Relaxed structures from a DFT study of one N2 molecule in amorphous HfO2

They can include metastable forms, forms that only their symmetry keeps from distorting, and reference structures, such as a clean host or a free molecule. Many lattices were held, and may come from another functional. Learned potentials proposed many of the starting structures, and made any amorphous part.

A cell of the film with one added N2 (36 Hf, 2 N and 72 O atoms), relaxed in r2SCAN+rVV10:
110
Lattice="10.5653 0.1429 -0.1577 0.1421 10.8623 -0.1032 -0.16 -0.1012 11.0849" pbc="T T T"
Hf 7.601 8.937 0.029
O 4.559 1.244 0.089
O 4.313 3.775 0.161
Hf 10.585 6.392 0.248
Hf 1.482 9.407 0.272
O 8.512 10.76 0.346
O 6.942 2.343 0.46
O 0.334 0.321 0.649
Hf 5.531 5.901 0.739
O 10.434 4.307 0.96
O 6.098 7.839 1.033
Hf 8.447 3.627 1.206
Hf 2.404 4.104 1.275
Hf 4.295 10.588 1.319
O 0.251 8.262 1.36
N 2.632 7.874 1.463
Hf 5.268 2.63 1.639
O 3.821 5.576 1.609
O 6.25 10.285 1.636
O 6.512 4.425 1.937
O 9.218 1.96 2.039
O 9.651 6.328 2.047
O 2.261 10.32 1.998
O 8.231 8.94 2.134
Hf 7.878 0.341 2.351
O 3.796 1.438 2.446
N 3.018 7.491 2.431
Hf 0.513 0.965 2.546
O 1.703 5.48 2.604
O 1.389 2.868 2.813
O 6.568 1.844 3.039
O 5.522 6.513 3.018
O 4.092 3.724 3.101
Hf 9.877 8.038 3.05
Hf 6.327 8.518 3.123
O 4.422 9.323 3.111
O 8.649 4.248 3.165
O 9.836 10.719 3.284
Hf 0.079 4.594 3.455
Hf 3.635 5.677 3.733
O 7.857 7.13 3.821
Hf 6.962 5.218 3.899
O 1.252 8.673 4.1
O 7.269 10.462 4.148
O 1.661 0.774 4.205
Hf 2.825 9.93 4.23
Hf 2.991 2.382 4.282
O 0.131 6.258 4.581
O 4.195 0.614 4.812
O 2.416 4.36 4.939
Hf 6.264 1.485 5.013
O 10.473 3.655 5.077
O 9.583 8.498 5.094
O 6.817 3.523 5.235
O 5.144 5.438 5.21
O 3.108 7.215 5.239
O 6.001 8.079 5.247
Hf 9.143 10.536 5.281
O 8.259 5.439 5.597
O 8.204 1.568 5.726
O 4.63 2.695 5.838
Hf 1.118 7.455 5.808
Hf 7.881 7.469 5.91
Hf 8.768 3.545 6.155
O 2.806 10.142 6.312
O 2.267 2.114 6.393
O -0.069 0.305 6.491
Hf 4.67 7.234 6.609
Hf 1.379 3.915 6.687
O 8.023 9.472 6.674
O 5.863 0.614 6.914
Hf 3.875 0.925 6.85
Hf 5.518 4.241 6.881
O 1.323 5.938 7.261
O 6.432 6.313 7.304
O 0.659 8.703 7.344
O 10.184 3.733 7.599
O 3.995 5.326 7.578
O 8.938 7.03 7.662
O 5.328 8.899 7.711
Hf 1.305 10.705 7.767
O 7.404 3.989 7.946
Hf 6.863 10.197 8.12
O 3.27 7.69 8.196
O 5.035 2.805 8.606
O 2.97 0.671 8.67
O 2.132 3.753 8.696
Hf 10.076 8.244 8.745
O 7.61 1.092 8.885
O 0.233 1.387 9.019
Hf 2.548 5.917 9.012
Hf 7.755 5.98 9.013
O 8.586 9.577 9.206
O 0.491 9.862 9.529
Hf 6.861 2.78 9.582
Hf 4.651 8.323 9.59
O 9.631 5.237 9.7
O 6.522 7.383 9.723
Hf 0.198 3.357 9.785
Hf 3.378 2.287 9.863
Hf 9.353 0.567 10.007
O 6.021 9.847 9.997
O 1.039 7.398 10.057
O 4.111 6.432 10.278
O 8.974 2.657 10.361
O 8.892 7.408 10.456
O 6.973 4.744 10.554
O 1.56 5.088 10.766
O 3.34 9.408 10.809
O 1.734 2.485 11.014

A cell of the film with one added N2 (36 Hf, 2 N and 72 O atoms), relaxed in r2SCAN+rVV10:
110
Lattice="10.5653 0.1429 -0.1577 0.1421 10.8623 -0.1032 -0.16 -0.1012 11.0849" pbc="T T T"
O 1.835 2.603 -0.026
Hf 7.618 8.986 0.028
O 4.48 1.229 0.109
O 4.242 3.815 0.225
Hf 1.506 9.356 0.29
O 8.472 10.819 0.344
O 6.9 2.33 0.426
Hf 0.194 6.321 0.51
O 0.298 0.235 0.693
Hf 5.369 5.901 0.742
O 5.677 8 0.706
N 7.772 6.845 0.82
O 10.447 4.329 0.955
N 8.132 5.806 1.027
Hf 8.445 3.527 1.228
Hf 2.387 4.121 1.308
Hf 4.322 10.467 1.308
Hf 5.237 2.585 1.633
O 3.619 5.915 1.558
O 0.769 8.088 1.602
O 6.286 10.243 1.683
O 6.423 4.356 1.942
O 2.309 10.298 1.996
O 9.254 1.926 2.095
O 8.278 8.914 2.145
O 9.889 6.383 2.201
Hf 7.912 0.308 2.378
O 3.88 1.354 2.525
Hf 0.555 0.93 2.554
O 1.708 5.491 2.656
O 1.381 2.849 2.819
O 3.948 3.786 2.945
O 5.57 6.541 2.897
O 6.6 1.819 3.019
O 8.665 4.28 3.145
Hf 10.018 8.118 3.114
O 4.383 9.19 3.075
Hf 6.324 8.537 3.18
O 9.871 10.652 3.296
Hf 0.105 4.609 3.527
Hf 3.588 5.756 3.659
O 7.848 7.117 3.832
Hf 6.958 5.209 3.875
O 1.692 0.757 4.215
O 1.26 8.722 4.2
Hf 2.873 9.903 4.239
O 7.273 10.424 4.154
Hf 2.987 2.376 4.262
O 0.176 6.257 4.693
O 4.218 0.539 4.854
O 2.392 4.367 4.915
Hf 6.258 1.445 4.99
O 10.462 3.622 5.115
O 5.129 5.421 5.098
O 9.598 8.49 5.129
O 6.812 3.501 5.186
O 3.129 7.258 5.178
O 5.988 8.095 5.227
Hf 9.164 10.531 5.316
O 8.246 5.42 5.608
O 8.196 1.547 5.693
O 4.615 2.682 5.733
Hf 1.149 7.482 5.878
Hf 7.893 7.472 5.899
Hf 8.74 3.521 6.161
O 2.277 2.141 6.384
O 2.805 10.143 6.35
O -0.084 0.332 6.545
Hf 4.65 7.238 6.61
O 7.997 9.478 6.639
Hf 1.367 3.929 6.694
Hf 5.456 4.222 6.789
O 5.855 0.634 6.923
Hf 3.862 0.944 6.869
O 6.378 6.253 7.235
O 1.316 5.945 7.286
O 0.651 8.713 7.394
O 3.927 5.302 7.453
O 10.129 3.826 7.647
O 8.91 7.055 7.673
O 5.396 8.82 7.742
Hf 1.3 10.693 7.807
O 7.332 3.889 7.853
Hf 6.866 10.196 8.113
O 3.309 7.684 8.203
O 4.923 2.748 8.554
O 2.94 0.675 8.69
O 2.097 3.744 8.705
Hf 10.072 8.209 8.821
O 7.633 1.102 8.861
Hf 7.688 5.83 8.851
Hf 2.545 5.923 8.997
O 0.229 1.433 9.067
O 8.58 9.615 9.169
Hf 6.741 2.739 9.547
O 0.485 9.862 9.549
O 6.794 7.412 9.64
Hf 4.741 8.255 9.665
Hf 0.144 3.433 9.838
O 9.537 5.443 9.799
Hf 3.294 2.285 9.879
Hf 9.353 0.57 9.997
O 1.17 7.393 10.05
O 6.01 9.879 9.987
O 4.223 6.284 10.107
O 6.698 4.683 10.298
O 8.938 2.704 10.373
O 1.555 5.069 10.737
O 9.328 7.897 10.749
O 3.305 9.294 10.831

A cell of the film with one added N2 (36 Hf, 2 N and 72 O atoms), relaxed in r2SCAN+rVV10:
110
Lattice="10.7145 0.1973 -0.1359 0.1943 10.854 0.1814 -0.1322 0.1813 10.7208" pbc="T T T"
Hf 9.742 4.442 0.049
Hf 9.121 7.925 0.062
N 3.291 1.416 0.316
O 9.914 2.406 0.289
O 3.755 4.109 0.426
N 4.273 1.908 0.488
O 7.872 4.568 0.542
O 5.707 5.879 0.465
O 2.376 8.541 0.509
Hf 6.387 9.372 0.544
O 4.521 10.213 0.796
O 8.431 9.575 0.94
Hf 4.053 7.081 1.341
O 0.153 7.68 1.297
O 0.58 10.717 1.314
O 1.369 2.333 1.601
O 8.582 0.902 1.7
O 2.216 6.247 1.739
O 8.532 6.821 1.665
Hf 2.191 4.219 1.772
O 10.676 4.953 1.774
O 6.18 7.994 1.989
O 6.218 3.624 2.088
Hf 6.839 5.761 2.262
Hf 1.51 9.113 2.324
O 6.515 10.561 2.349
Hf 10.367 1.658 2.44
Hf 6.961 1.792 2.549
O 3.464 8.521 2.746
O 4.692 5.859 2.813
Hf 4.396 10.416 2.822
O 4.658 1.532 2.89
Hf 10.185 6.624 2.91
O 8.756 2.764 3.134
O 2.487 10.778 3.426
O 2.949 3.826 3.607
O 8.323 5.35 3.758
O 0.621 8.045 3.773
Hf 7.056 8.994 3.773
O 10.794 10.864 3.96
O 6.403 6.976 4.101
O 0.5 2.387 4.248
O 8.881 7.832 4.188
O 0.266 5.12 4.395
O 8.352 10.435 4.428
O 6.551 1.906 4.538
O 5.358 9.846 4.501
Hf 4.496 2.52 4.59
Hf 9.513 3.919 4.633
Hf 4.523 6.298 4.777
Hf 1.47 0.508 5.077
Hf 10.106 9.226 5.052
O 5 4.322 5.167
Hf 1.809 4.103 5.347
O 2.68 2.175 5.454
O 2.605 5.915 5.572
Hf 7.702 6.601 5.65
O 3.805 7.992 5.625
O 9.159 2.19 5.7
Hf 7.705 0.833 5.785
O 7.11 8.629 5.9
O 8.704 4.947 6.301
O 1.132 9.513 6.314
O 3.42 10.893 6.332
O 5.949 6.082 6.424
O 0.068 7.235 6.416
Hf 4.837 9.457 6.517
O 0.24 3.841 6.642
O 4.992 2.214 6.733
O 9.283 10.21 6.837
Hf 2.082 7.483 6.909
O 0.79 1.122 7.029
O 6.502 10.773 7.134
O 2.998 3.775 7.209
Hf 5.155 4.334 7.27
Hf 2.92 1.686 7.543
Hf 9.84 2.608 7.543
O 8.504 7.245 7.512
Hf 10.074 5.926 7.627
O 7.781 1.949 7.728
O 3.384 8.764 7.936
O 4.019 5.816 8.006
O 5.796 8.396 7.981
Hf 7.696 9.071 7.979
O 1.391 5.926 8.254
Hf 0.285 10.073 8.262
Hf 5.968 1.413 8.514
O 4.153 0.407 8.658
O 9.638 4.185 8.761
O 6.335 5.008 8.907
O 1.138 8.364 8.86
O 10.001 1.156 9.034
O 4.737 3.119 9.033
O 1.819 2.654 9.109
Hf 2.717 4.573 9.2
Hf 5.393 6.835 9.186
O 9.417 9.554 9.308
O 1.798 10.904 9.453
O 7.042 10.627 9.604
O 9.945 6.573 9.73
Hf 3.311 9.624 9.725
O 7.224 7.957 9.879
O 3.212 6.585 10.1
O 6.832 2.078 10.445
Hf 1.25 6.966 10.434
O 4.801 8.368 10.412
Hf 8.484 0.71 10.477
Hf 0.881 1.533 10.536
O 1.158 4.805 10.539
Hf 5.829 3.985 10.705

A cell of the film with one added N2 (36 Hf, 2 N and 72 O atoms), relaxed in r2SCAN+rVV10:
110
Lattice="10.7145 0.1973 -0.1359 0.1943 10.854 0.1814 -0.1322 0.1813 10.7208" pbc="T T T"
Hf 9.161 7.811 0.016
Hf 1.546 1.304 0.208
O 8.39 4.595 0.446
O 2.411 8.187 0.43
Hf 6.479 9.376 0.433
O 5.845 5.876 0.462
N 4.685 3.423 0.8
O 3.098 10.585 0.813
O 8.461 9.576 0.922
N 3.748 3.754 1.3
O 0.179 7.74 1.263
O 10.782 5.423 1.383
Hf 4.134 7.073 1.378
O 0.429 10.734 1.421
O 8.559 1.231 1.463
O 0.254 2.682 1.568
O 8.507 6.925 1.692
O 2.379 6.01 1.817
O 2.518 1.914 1.87
O 6.192 8.022 1.923
O 6.013 10.696 1.908
O 6.64 3.748 2.03
Hf 1.622 9.088 2.121
Hf 1.755 4.06 2.283
Hf 6.871 5.859 2.343
Hf 3.795 0.167 2.428
O 3.609 8.696 2.543
Hf 6.93 1.807 2.643
Hf 10.195 1.429 2.655
Hf 10.164 6.679 2.845
O 4.778 5.843 2.868
O 4.841 1.818 2.959
O 8.715 2.623 3.387
O 2.231 10.618 3.595
O 8.477 5.449 3.723
O 0.763 8.021 3.663
Hf 6.619 9.183 3.664
O 3.054 3.896 3.854
O 7.856 10.787 3.856
O 0.423 4.855 3.994
O 6.389 7.057 4.076
O 8.901 7.973 4.186
O 0.533 2.326 4.318
O 5.039 10.17 4.399
O 10.505 10.889 4.372
O 6.564 2.009 4.716
Hf 9.477 3.939 4.712
Hf 4.587 2.555 4.814
Hf 4.528 6.167 4.867
Hf 10.391 8.952 5.077
Hf 1.431 0.473 5.218
O 5.274 4.317 5.304
Hf 7.854 0.683 5.525
O 2.724 2.037 5.493
Hf 1.779 3.951 5.494
Hf 7.739 6.832 5.583
O 3.825 7.95 5.614
O 2.635 5.78 5.697
O 6.921 8.912 5.704
O 9.065 2.216 5.831
O 8.54 5.098 6.261
O 0.233 7.061 6.314
O 6.014 6.294 6.404
O 1.235 9.426 6.408
Hf 4.862 9.434 6.446
O 0.036 3.971 6.571
O 9.283 9.946 6.575
O 3.327 10.739 6.632
O 4.811 2.24 6.92
Hf 2.208 7.364 7.018
O 0.685 1.182 7.087
O 6.707 10.993 7.119
Hf 5.934 4.374 7.319
O 2.521 3.57 7.357
O 8.602 7.457 7.397
Hf 10.066 5.995 7.612
Hf 2.882 1.542 7.709
Hf 9.632 2.631 7.699
O 7.342 2.883 7.674
O 4.247 5.612 7.929
O 5.949 8.539 7.936
Hf 7.78 9.275 7.998
O 3.648 8.374 8.088
O 9.059 0.796 8.245
Hf 0.209 10.094 8.163
O 1.475 5.881 8.365
Hf 5.992 1.497 8.518
O 9.55 4.355 8.682
O 4.222 0.339 8.843
O 1.274 8.449 8.82
O 6.704 5.441 8.884
O 5.036 3.456 9.081
Hf 2.969 4.456 9.079
Hf 5.304 6.986 9.122
O 9.52 9.476 9.355
O 1.63 10.994 9.356
O 2.587 2.435 9.579
Hf 3.028 9.537 9.649
O 7.108 10.672 9.581
O 10.087 6.57 9.675
O 10.215 2.236 9.886
O 7.225 8.024 9.878
O 7.068 2.151 10.229
O 3.402 6.302 10.189
Hf 8.67 0.619 10.356
Hf 6.53 4.155 10.514
O 4.706 8.582 10.472
Hf 10.031 4.281 10.639
O 1.46 4.489 10.606
Hf 1.294 6.625 10.628

A cell of the film with one added N2 (36 Hf, 2 N and 72 O atoms), relaxed in r2SCAN+rVV10:
110
Lattice="10.7145 0.1973 -0.1359 0.1943 10.854 0.1814 -0.1322 0.1813 10.7208" pbc="T T T"
Hf 5.97 3.948 0
O 6.055 1.864 0.221
Hf 9.743 4.279 0.174
O 3.075 0.079 0.317
O 10.321 2.317 0.358
O 3.922 4.004 0.413
O 2.303 8.427 0.384
O 7.943 3.625 0.485
O 5.743 6.05 0.557
Hf 6.57 9.414 0.68
O 8.585 9.286 1.074
O 0.155 7.511 1.21
O 0.425 10.553 1.161
O 8.635 6.224 1.358
Hf 4.107 7.195 1.387
O 8.471 0.926 1.568
O 1.829 2.122 1.624
Hf 2.392 4.106 1.748
O 2.355 6.211 1.664
O 0.181 4.574 1.923
Hf 3.744 0.221 2.146
O 6.341 7.997 2.117
Hf 1.463 9.069 2.142
Hf 6.91 2.093 2.205
O 6.214 4.009 2.198
O 5.966 10.5 2.284
Hf 10.377 1.659 2.393
O 3.588 8.93 2.392
Hf 6.83 5.913 2.457
O 4.558 1.914 2.745
Hf 10.217 6.527 2.876
O 8.842 2.823 2.979
O 4.645 6.189 3.068
O 2.148 10.844 3.31
O 0.481 8.132 3.62
O 3.044 4.015 3.733
O 8.493 5.362 3.797
O 8.822 7.812 3.855
Hf 6.544 9 4.027
O 10.516 10.979 3.999
O 0.451 2.403 4.212
O 8.088 10.396 4.211
O 6.565 2.151 4.269
O 6.59 6.825 4.256
O 0.295 5.132 4.428
Hf 4.562 2.626 4.636
Hf 9.491 3.814 4.636
N 3.164 9.129 4.625
Hf 9.761 9.292 4.895
N 2.433 8.357 4.971
O 5.648 10.666 5.012
Hf 1.257 0.571 5.078
Hf 4.736 6.274 5.128
O 2.647 2.136 5.339
Hf 1.837 4.17 5.393
O 5.268 4.318 5.436
O 5.068 8.301 5.369
Hf 7.309 0.751 5.507
Hf 8.06 6.641 5.64
O 8.804 2.159 5.676
O 2.744 6.04 5.761
O 7.691 8.647 5.893
O 10.455 7.207 6.176
O 0.787 9.456 6.282
O 3.057 10.803 6.439
O 8.466 4.752 6.473
O 0.064 3.802 6.598
O 6.305 6.233 6.587
O 4.884 1.963 6.696
Hf 4.841 9.846 6.742
O 9.142 10.4 6.806
O 0.535 1.199 6.917
Hf 1.693 7.49 6.922
O 2.713 3.706 7.188
Hf 2.902 1.654 7.447
Hf 6.149 4.352 7.4
O 6.668 10.824 7.405
Hf 9.556 2.588 7.498
O 3.371 8.516 7.675
Hf 10.034 5.739 7.753
O 8.55 7.155 7.776
O 7.374 2.576 7.912
O 4.435 5.566 8.015
O 5.845 8.523 7.973
Hf 7.788 9.06 7.975
Hf 0.146 10.144 8.13
O 1.38 5.896 8.234
O 4.385 11.045 8.705
Hf 5.885 1.434 8.77
O 1.131 8.383 8.796
O 9.856 1.139 8.932
O 4.966 3.305 8.911
O 9.713 4.047 8.872
Hf 2.977 4.51 9.073
O 1.782 10.926 9.092
O 6.681 5.289 9.153
Hf 5.396 6.955 9.194
O 2.302 2.522 9.272
O 9.459 9.445 9.333
Hf 3.086 9.458 9.503
O 10.048 6.357 9.786
O 7.161 8.082 9.946
O 7.244 10.874 9.93
O 3.371 6.688 9.974
Hf 1.326 6.791 10.417
Hf 1.292 1.427 10.543
O 1.415 4.72 10.508
O 4.77 8.765 10.533
Hf 8.972 7.837 10.699
Hf 9.128 11.173 10.785

A cell of the film with one added N2 (36 Hf, 2 N and 72 O atoms), relaxed in r2SCAN+rVV10:
110
Lattice="10.7145 0.1973 -0.1359 0.1943 10.854 0.1814 -0.1322 0.1813 10.7208" pbc="T T T"
Hf 8.996 7.574 0.057
O 6.019 1.888 0.175
O 8.031 3.682 0.239
Hf 9.851 4.284 0.161
O 3.966 4.074 0.335
O 3.307 10.9 0.389
O 2.27 8.443 0.481
O 10.499 2.379 0.593
O 5.735 6.064 0.555
Hf 6.484 9.481 0.604
O 10.804 7.75 1.097
O 8.476 9.233 1.128
O 0.375 10.508 1.129
O 2.306 2.129 1.428
O 8.642 6.154 1.444
Hf 4.062 7.252 1.415
O 8.406 0.903 1.479
Hf 2.482 4.155 1.707
O 2.316 6.251 1.716
Hf 3.625 0.497 2.019
O 0.254 4.6 1.952
O 6.299 8.001 2.005
O 6.318 3.977 2.087
Hf 6.779 1.987 2.208
Hf 1.462 9.098 2.279
O 5.999 10.607 2.265
Hf 10.187 1.466 2.472
Hf 6.715 5.912 2.491
O 3.517 8.986 2.499
O 4.617 2.092 2.654
Hf 10.346 6.506 2.819
O 1.78 0.188 2.88
O 8.668 2.691 3.044
O 4.618 6.085 3.032
O 2.924 3.92 3.723
O 8.859 7.708 3.749
O 0.692 7.942 3.748
Hf 6.963 9.017 3.724
O 8.071 5.212 3.947
O 10.658 10.699 3.983
O 0.304 2.282 4.22
O 8.33 10.406 4.171
O 6.404 1.83 4.306
O 6.378 7.124 4.286
O 0.048 5.042 4.468
N 4.226 10.937 4.509
Hf 4.485 2.583 4.649
N 3.41 10.152 4.604
Hf 9.308 3.749 4.66
Hf 9.929 9.029 5.01
Hf 1.221 0.464 5.129
Hf 4.542 6.278 5.095
O 5.973 9.927 5.19
O 2.59 2.016 5.351
Hf 1.689 4.056 5.365
O 5.11 4.27 5.447
Hf 7.37 0.567 5.527
O 2.524 5.929 5.617
Hf 7.894 6.539 5.612
O 8.701 2.087 5.736
O 3.868 8.075 5.763
O 7.977 8.55 5.843
O 10.611 7.266 6.234
O 0.972 9.353 6.253
O 10.687 3.944 6.451
O 8.384 4.696 6.518
O 6.159 6.195 6.454
O 4.84 1.81 6.649
O 9.248 10.297 6.805
O 2.943 10.676 6.763
O 0.415 1.121 6.873
Hf 2.026 7.528 6.86
Hf 4.794 9.692 6.908
O 2.642 3.677 7.139
Hf 6.092 4.368 7.388
Hf 2.924 1.639 7.49
O 6.738 10.764 7.463
Hf 9.482 2.591 7.552
Hf 10.114 5.774 7.694
O 8.528 7.023 7.716
O 5.986 8.353 7.779
Hf 7.889 8.957 7.928
O 7.347 2.632 7.961
O 4.316 5.629 7.957
O 3.616 8.368 8.122
Hf 0.191 10.114 8.133
O 1.452 5.964 8.251
Hf 5.903 1.434 8.77
O 4.925 3.3 8.826
O 1.233 8.448 8.795
O 4.445 11.003 8.763
O 9.877 4.046 8.874
O 9.802 1.128 8.97
Hf 2.936 4.533 9.056
O 6.556 5.377 9.072
O 1.726 11.018 9.117
Hf 5.243 7.034 9.184
O 2.279 2.55 9.262
O 9.472 9.366 9.355
Hf 3.001 9.55 9.635
O 10.032 6.405 9.767
O 7.12 8.131 9.893
O 7.241 10.896 9.954
O 3.329 6.659 10.091
Hf 1.302 6.845 10.421
O 1.394 4.749 10.523
Hf 1.293 1.463 10.562
O 4.718 8.764 10.563
Hf 5.891 4.169 10.669
Hf 9.135 11.04 10.763

A cell of the film (36 Hf and 72 O atoms), relaxed in r2SCAN+rVV10:
108
Lattice="10.7145 0.1973 -0.1359 0.1943 10.854 0.1814 -0.1322 0.1813 10.7208" pbc="T T T"
Hf 9.765 4.438 0.064
Hf 9.108 7.908 0.059
O 9.941 2.396 0.324
O 3.834 3.899 0.425
O 7.896 4.57 0.52
O 5.703 5.894 0.489
O 2.377 8.503 0.461
Hf 6.365 9.44 0.574
O 4.479 10.474 0.708
O 8.413 9.553 0.961
O 0.169 7.643 1.272
O 0.543 10.693 1.299
Hf 4.046 7.087 1.357
O 1.491 2.222 1.566
O 8.608 0.866 1.734
Hf 2.287 4.127 1.738
O 2.25 6.181 1.717
O 8.548 6.806 1.666
O 10.704 4.914 1.788
O 6.195 8.028 1.991
O 6.247 3.696 2.108
Hf 6.838 5.782 2.282
Hf 1.506 9.103 2.272
O 6.483 10.593 2.346
Hf 10.387 1.654 2.443
Hf 6.973 1.833 2.469
O 3.485 8.61 2.658
O 4.624 1.657 2.768
O 4.685 5.882 2.838
Hf 4.349 10.567 2.752
Hf 10.196 6.61 2.906
O 8.769 2.778 3.102
O 2.439 10.792 3.426
O 2.961 3.844 3.616
O 0.608 8.067 3.743
O 8.323 5.356 3.771
Hf 6.983 9.019 3.795
O 10.751 10.894 3.993
O 6.4 6.981 4.102
O 0.504 2.404 4.239
O 8.864 7.837 4.199
O 0.257 5.123 4.411
O 8.322 10.414 4.447
O 6.532 1.877 4.468
Hf 4.504 2.538 4.55
O 5.291 9.933 4.475
Hf 9.508 3.917 4.627
Hf 4.527 6.289 4.805
Hf 10.089 9.233 5.043
Hf 1.451 0.506 5.086
O 5.019 4.316 5.172
Hf 1.805 4.099 5.346
O 2.692 2.169 5.422
O 2.609 5.904 5.584
Hf 7.714 6.612 5.647
O 3.796 7.992 5.629
O 9.127 2.184 5.684
Hf 7.664 0.836 5.766
O 7.02 8.632 5.904
O 8.701 4.947 6.315
O 1.103 9.506 6.321
O 3.386 10.878 6.331
O 5.963 6.08 6.422
O 0.082 7.192 6.397
Hf 4.818 9.462 6.511
O 0.236 3.824 6.642
O 5.006 2.21 6.717
O 9.256 10.208 6.845
Hf 2.069 7.468 6.927
O 0.791 1.129 7.051
O 3.004 3.76 7.214
O 6.497 10.777 7.151
Hf 5.191 4.333 7.277
Hf 2.947 1.685 7.504
Hf 9.808 2.601 7.532
O 8.523 7.279 7.494
Hf 10.085 5.922 7.628
O 7.75 1.989 7.741
O 4.031 5.798 8.001
O 5.761 8.414 8.007
O 3.35 8.769 7.968
Hf 7.669 9.076 7.99
O 1.409 5.886 8.275
Hf 0.267 10.054 8.267
Hf 5.963 1.416 8.538
O 4.155 0.41 8.601
O 9.681 4.161 8.773
O 1.049 8.3 8.824
O 6.337 5.057 8.921
O 9.984 1.171 9.035
O 4.809 3.114 9.038
O 1.986 2.555 9.188
Hf 2.769 4.511 9.216
Hf 5.356 6.855 9.22
O 9.399 9.578 9.341
O 1.745 10.845 9.516
O 7.051 10.645 9.627
O 9.95 6.543 9.741
Hf 3.346 9.694 9.739
O 7.21 7.967 9.877
O 3.262 6.519 10.12
Hf 1.27 6.925 10.409
Hf 8.513 0.671 10.513
Hf 0.881 1.527 10.526
O 1.206 4.745 10.54
O 4.782 8.424 10.472
O 6.783 2.051 10.595
Hf 5.855 4.006 10.706

A cell of the film with one added N2 (36 Hf, 2 N and 72 O atoms), relaxed in r2SCAN+rVV10:
110
Lattice="10.9357 -0.0286 -0.0295 -0.025 11.1974 -0.152 -0.031 -0.1551 10.9693" pbc="T T T"
Hf 2.204 6.001 -0.025
O 3.499 9.083 0.038
O 4.342 6.289 0.137
Hf 10.394 8.066 0.117
O 10.321 0.856 0.304
O 7.78 0.721 0.458
Hf 8.124 5.587 0.514
O 2.223 0.148 1.134
O 9.257 4.012 1.079
O 1.266 7.325 1.142
Hf 5.119 8.157 1.065
O 2.834 4.462 1.187
O 4.27 2.412 1.261
Hf 4.868 4.414 1.305
O 5.624 10.287 1.334
Hf 6.003 1.175 1.39
O 6.658 6.79 1.4
Hf 2.016 9.241 1.499
Hf 2.283 2.237 1.562
O 9.543 6.843 1.569
Hf 9.14 10.877 1.592
O 0.542 3.379 1.775
O 10.718 9.287 1.938
O 6.476 3.107 1.987
O 3.468 7.96 2.284
O 8.202 9.337 2.628
O 7.71 0.686 2.885
Hf 10.211 4.423 2.945
O 8.1 5.232 2.875
O 5.098 5.186 3.134
O 5.665 8.416 3.108
O 5.22 0.728 3.297
Hf 6.465 10.242 3.345
Hf 9.711 8.002 3.374
O 10.144 0.272 3.451
O 1.946 1.606 3.455
Hf 6.678 6.655 3.519
O 2.33 9.845 3.458
Hf 7.18 3.616 3.748
O 9.102 3.018 3.869
O 10.681 6.237 3.917
Hf 3.746 8.368 4.31
Hf 0.911 10.996 4.286
O 0.754 4.065 4.45
O 8.14 7.461 4.567
O 2.77 6.491 4.672
O 10.757 9.156 4.702
O 4.129 3.122 4.799
Hf 8.839 1.137 4.869
Hf 5.011 1.353 5.118
O 6.886 2.194 5.119
O 6.59 5.029 5.093
O 5.295 7.105 5.112
O 7.306 10.892 5.095
Hf 4.29 5.195 5.208
O 4.944 10.097 5.155
O 0.226 1.552 5.34
Hf 1.985 2.649 5.254
Hf 1.018 5.812 5.516
O 3.056 0.817 5.62
O 2.771 8.835 5.967
O 9.506 10.934 6.228
O 2.593 4.476 6.27
O 1.124 10.721 6.484
O 9.146 2.316 6.618
O 0.058 7.237 6.591
Hf 6.769 6.365 6.702
Hf 10.602 9.248 6.781
Hf 6.466 10.148 6.774
Hf 3.204 10.514 6.82
O 7.118 8.324 7.028
O 4.895 5.581 7.081
O 5.32 0.893 7.177
O 8.501 5.399 7.211
Hf 10.785 1.186 7.304
O 1.604 2.274 7.382
O 0.397 4.897 7.41
O 4.807 9.676 7.894
Hf 8.417 3.454 8.113
O 6.418 3.822 8.108
O 9.485 8.272 8.195
Hf 2.07 4.027 8.32
Hf 10.097 6.247 8.282
N 1.579 8.486 8.259
O 7.478 10.384 8.515
N 2.592 8.127 8.55
O 10.627 10.829 8.582
Hf 5.555 2.084 8.762
O 6.531 6.588 8.755
O 2.792 10.932 8.874
O 9.995 2.079 9.028
O 4.002 3.358 8.986
O 2.998 5.709 9.015
O 7.533 1.827 9.072
Hf 5.048 5.276 9.146
Hf 7.633 8.362 9.194
O 9.294 4.485 9.622
Hf 8.796 0.331 9.758
O 0.417 6.732 9.8
Hf 4.525 10.129 9.84
O 1.058 4.33 10.066
O 8.711 6.882 10.139
O 5.931 8.687 10.229
Hf 1.18 0.008 10.287
O 5.264 0.786 10.323
O 1.516 1.986 10.608
O 6.258 4.462 10.744
O 0.85 9.338 10.67
O 8.913 9.496 10.675
Hf 10.608 3.042 10.784
